Relaxed point defects in CaCu4Zn8 (I4/mmm)

Each is one defect in a periodic cell, named by the atoms that it adds and removes. Nearby atoms may have rearranged, and its site needn't be the most stable one. Unless it was free, the lattice is the bulk crystal's, which may come from another functional.

One interstitial H atom (Ca3Cu12HZn24), relaxed in r2SCAN with the lattice free:
40
Lattice="0 -8.7459 0 -4.373 4.373 7.3422 -17.4919 17.4919 14.6844" pbc="T T T"
Zn -1.932 -0.001 2.436
Zn -4.374 -2.358 4.899
Zn -5.717 -0.001 4.899
Zn -3.031 -0.001 4.899
Zn -4.374 2.356 4.899
H -4.374 4.372 4.899
Cu -6.568 2.178 6.124
Cu -6.568 6.567 6.124
Zn -7.429 4.372 7.348
Ca -4.374 4.372 7.289
Zn -6.815 -0.001 7.362
Zn -8.747 1.93 7.362
Zn -8.747 6.814 7.362
Cu -6.56 2.186 8.57
Cu -6.56 6.559 8.57
Zn -8.747 3.055 9.792
Zn -11.188 4.372 9.778
Zn -8.747 5.69 9.792
Ca -8.747 8.745 9.852
Cu -10.941 6.551 11.016
Cu -10.941 10.94 11.016
Zn -13.12 7.402 12.241
Zn -10.763 8.745 12.241
Zn -13.12 10.088 12.241
Ca -13.12 13.118 12.241
Cu -15.298 10.94 13.466
Cu -15.298 15.297 13.466
Zn -14.437 8.745 14.69
Zn -17.493 11.801 14.69
Zn -15.051 13.118 14.705
Zn -17.493 14.435 14.69
Cu -15.306 10.932 15.912
Cu -15.306 15.305 15.912
Zn -17.493 10.676 17.12
Zn -18.81 13.118 17.134
Zn -16.175 13.118 17.134
Zn -17.493 15.56 17.12
Cu -19.671 15.312 18.358
Cu -19.671 19.67 18.358
Zn -19.85 13.118 19.583
